Relaxed structures from a DFT study of these cases:
- rutile TiO2 with 1 Ge for Ti in 8 formula units; stress-free
- anatase TiO2 with 1 Ge for Ti in 8 formula units; stress-free
- α-PbO2-type TiO2 with 1 Ge for Ti in 8 formula units; stress-free
- brookite TiO2 with 1 Ge for Ti in 8 formula units; stress-free
- rutile GeO2; stress-free

They can include metastable forms, forms that only their symmetry keeps from distorting, and reference structures, such as a clean host or a free molecule. Many lattices were held, and may come from another functional. Learned potentials proposed many of the starting structures, and made any amorphous part.

A crystal, started in the rutile structure (GeTi7O16), loosely relaxed in PBEsol with the lattice free:
{"group": "Imm2", "cell": {"a": 6.461, "b": 11.745, "c": 6.474}, "sites": [["Ge", "2a", 0, 0, 0.4988], ["O", "4c", 0.1967, 0, 0.9976], ["O", "4c", 0.1983, 0.5, 0.9989], ["O", "4d", 0, 0.1207, 0.3047], ["O", "4d", 0, 0.121, 0.6911], ["O", "4d", 0, 0.3732, 0.3036], ["O", "4d", 0, 0.3749, 0.6938], ["O", "8e", 0.1952, 0.2498, 0.9983], ["Ti", "2b", 0, 0.5, 0.4889], ["Ti", "4d", 0, 0.1242, 0.0077], ["Ti", "4d", 0, 0.2503, 0.5114], ["Ti", "4d", 0, 0.3747, 0.0006]]}

A crystal, started in the rutile structure (GeTi7O16), relaxed in PBEsol with the lattice free:
{"group": "C2/m", "cell": {"a": 13.411, "b": 6.455, "c": 6.487, "beta": 118.86}, "sites": [["Ge", "2b", 0, 0.5, 0], ["O", "4g", 0, 0.1983, 0], ["O", "4h", 0, 0.3034, 0.5], ["O", "4i", 0.1205, 0.5, 0.3136], ["O", "4i", 0.1211, 0.5, 0.9284], ["O", "4i", 0.1247, 0, 0.4278], ["O", "4i", 0.1267, 0, 0.8197], ["O", "8j", 0.2498, 0.3048, 0.7489], ["Ti", "2c", 0, 0, 0.5], ["Ti", "4i", 0.1242, 0.5, 0.6381], ["Ti", "4i", 0.1252, 0, 0.1122], ["Ti", "4i", 0.2498, 0, 0.73]]}

A crystal, started in the rutile structure (GeTi7O16), relaxed in r2SCAN+rVV10 with the lattice free:
{"group": "C2/m", "cell": {"a": 13.431, "b": 6.444, "c": 6.465, "beta": 118.72}, "sites": [["Ge", "2b", 0, 0.5, 0], ["O", "4g", 0, 0.1993, 0], ["O", "4h", 0, 0.3032, 0.5], ["O", "4i", 0.1203, 0.5, 0.3135], ["O", "4i", 0.1206, 0.5, 0.9278], ["O", "4i", 0.1253, 0, 0.4286], ["O", "4i", 0.1265, 0, 0.8203], ["O", "8j", 0.2497, 0.3047, 0.7493], ["Ti", "2c", 0, 0, 0.5], ["Ti", "4i", 0.1242, 0.5, 0.6347], ["Ti", "4i", 0.125, 0, 0.1153], ["Ti", "4i", 0.2497, 0.5, 0.2649]]}

A crystal, started in the rutile structure (GeTi7O16), relaxed in LDA with the lattice free:
{"group": "C2/m", "cell": {"a": 13.308, "b": 6.404, "c": 6.416, "beta": 118.79}, "sites": [["Ge", "2b", 0, 0.5, 0], ["O", "4g", 0, 0.1991, 0], ["O", "4h", 0, 0.3029, 0.5], ["O", "4i", 0.1205, 0.5, 0.3147], ["O", "4i", 0.1212, 0.5, 0.9279], ["O", "4i", 0.125, 0, 0.428], ["O", "4i", 0.1268, 0, 0.8207], ["O", "8j", 0.2499, 0.3044, 0.749], ["Ti", "2c", 0, 0, 0.5], ["Ti", "4i", 0.1243, 0.5, 0.6327], ["Ti", "4i", 0.1251, 0, 0.1172], ["Ti", "4i", 0.2499, 0, 0.737]]}

A crystal, started in the columbite structure (GeTi7O16), relaxed in PBEsol with the lattice free:
{"group": "C2", "cell": {"a": 9.039, "b": 10.939, "c": 4.867, "beta": 90.22}, "sites": [["Ge", "2a", 0, 0.08, 0], ["O", "4c", 0.112, 0.0606, 0.6777], ["O", "4c", 0.1136, 0.9455, 0.1702], ["O", "4c", 0.1142, 0.4426, 0.1685], ["O", "4c", 0.1152, 0.5604, 0.6693], ["O", "4c", 0.1317, 0.1911, 0.1635], ["O", "4c", 0.1354, 0.3102, 0.6665], ["O", "4c", 0.1355, 0.6933, 0.1725], ["O", "4c", 0.1383, 0.8091, 0.6699], ["Ti", "2a", 0, 0.5913, 0], ["Ti", "2b", 0, 0.4175, 0.5], ["Ti", "2b", 0, 0.9089, 0.5], ["Ti", "4c", 0.244, 0.1622, 0.4961], ["Ti", "4c", 0.2453, 0.3361, 0.9981]]}

A crystal, started in the columbite structure (GeTi7O16), loosely relaxed in r2SCAN+rVV10 with the lattice free:
{"group": "C2", "cell": {"a": 9.027, "b": 10.936, "c": 4.871, "beta": 90.23}, "sites": [["Ge", "2a", 0, 0.0798, 0], ["O", "4c", 0.112, 0.0603, 0.6788], ["O", "4c", 0.1137, 0.9459, 0.1695], ["O", "4c", 0.1146, 0.443, 0.1688], ["O", "4c", 0.1157, 0.5601, 0.6698], ["O", "4c", 0.1309, 0.1909, 0.1635], ["O", "4c", 0.135, 0.3099, 0.6667], ["O", "4c", 0.1353, 0.6938, 0.1728], ["O", "4c", 0.1379, 0.8088, 0.6702], ["Ti", "2a", 0, 0.5915, 0], ["Ti", "2b", 0, 0.4173, 0.5], ["Ti", "2b", 0, 0.9093, 0.5], ["Ti", "4c", 0.2437, 0.1621, 0.496], ["Ti", "4c", 0.2454, 0.3363, 0.9982]]}

A crystal, started in the columbite structure (GeTi7O16), loosely relaxed in LDA with the lattice free:
{"group": "C2", "cell": {"a": 8.969, "b": 10.836, "c": 4.833, "beta": 90.23}, "sites": [["Ge", "2a", 0, 0.0798, 0], ["O", "4c", 0.1118, 0.0604, 0.6775], ["O", "4c", 0.1137, 0.9457, 0.17], ["O", "4c", 0.1141, 0.4431, 0.1682], ["O", "4c", 0.1152, 0.5603, 0.6694], ["O", "4c", 0.1315, 0.1912, 0.1627], ["O", "4c", 0.1352, 0.3098, 0.666], ["O", "4c", 0.1356, 0.6936, 0.1728], ["O", "4c", 0.1385, 0.8088, 0.67], ["Ti", "2a", 0, 0.5907, 0], ["Ti", "2b", 0, 0.4181, 0.5], ["Ti", "2b", 0, 0.9093, 0.5], ["Ti", "4c", 0.2439, 0.1627, 0.4961], ["Ti", "4c", 0.2454, 0.3356, 0.9978]]}

A crystal, started in the brookite structure (1 Ge, 16 O and 7 Ti atoms), relaxed in PBEsol with the lattice free:
24
Lattice="0.0104 -0.0034 5.1192 -0.0119 5.4135 -0.0036 -9.131 0.0201 -0.0187" pbc="T T T"
O -7.057 2.14 0.16
O -6.678 4.851 0.245
Ti -1.202 4.852 0.718
Ti -3.476 2.154 0.752
O -9.051 0.806 0.928
O -4.687 3.587 0.922
O -4.519 0.831 1.622
O -0.113 3.49 1.623
Ti -7.978 2.176 1.839
Ge -5.777 4.872 1.884
O -2.494 2.096 2.393
O -2.113 4.806 2.397
O -6.999 0.613 2.734
O -6.684 3.37 2.702
Ti -3.356 0.533 3.286
Ti -1.176 3.212 3.307
O -4.713 4.64 3.443
O -9.033 1.894 3.49
O -4.49 1.923 4.198
O -0.087 4.581 4.184
Ti -7.916 0.51 4.42
Ti -5.748 3.24 4.416
O -2.11 3.278 4.948
O -2.483 0.576 4.952

A crystal, started in the brookite structure (1 Ge, 16 O and 7 Ti atoms), loosely relaxed in r2SCAN+rVV10 with the lattice free:
24
Lattice="0.0104 -0.0049 5.1195 -0.009 5.4119 -0.0052 -9.1218 0.0152 -0.0187" pbc="T T T"
O -7.045 2.132 0.157
O -6.669 4.843 0.248
Ti -1.198 4.855 0.719
Ti -3.471 2.153 0.751
O -9.043 0.807 0.924
O -4.679 3.586 0.929
O -4.52 0.825 1.622
O -0.107 3.494 1.627
Ti -7.963 2.173 1.837
Ge -5.765 4.866 1.881
O -2.486 2.086 2.391
O -2.115 4.796 2.396
O -6.982 0.608 2.732
O -6.677 3.372 2.699
Ti -3.36 0.528 3.285
Ti -1.177 3.206 3.305
O -4.706 4.629 3.441
O -9.026 1.88 3.485
O -4.489 1.917 4.2
O -0.079 4.57 4.188
Ti -7.909 0.503 4.415
Ti -5.744 3.242 4.415
O -2.112 3.281 4.948
O -2.477 0.58 4.951

A crystal, started in the brookite structure (1 Ge, 16 O and 7 Ti atoms), loosely relaxed in LDA with the lattice free:
24
Lattice="0.0109 -0.0045 5.0794 -0.0091 5.3675 -0.0048 -9.0585 0.0153 -0.0195" pbc="T T T"
O -6.998 2.116 0.156
O -6.623 4.805 0.238
Ti -3.443 2.134 0.744
Ti -1.192 4.807 0.713
O -8.977 0.794 0.923
O -4.647 3.557 0.917
O -4.483 0.82 1.608
O -0.111 3.459 1.608
Ti -7.91 2.145 1.824
Ge -5.725 4.825 1.863
O -2.471 2.076 2.376
O -2.095 4.763 2.382
O -6.939 0.602 2.708
O -6.63 3.339 2.677
Ti -3.334 0.531 3.263
Ti -1.167 3.188 3.276
O -4.673 4.596 3.418
O -8.958 1.87 3.465
O -0.086 4.54 4.148
O -4.452 1.903 4.163
Ti -7.856 0.505 4.381
Ti -5.705 3.214 4.378
O -2.461 0.571 4.919
O -2.094 3.248 4.912
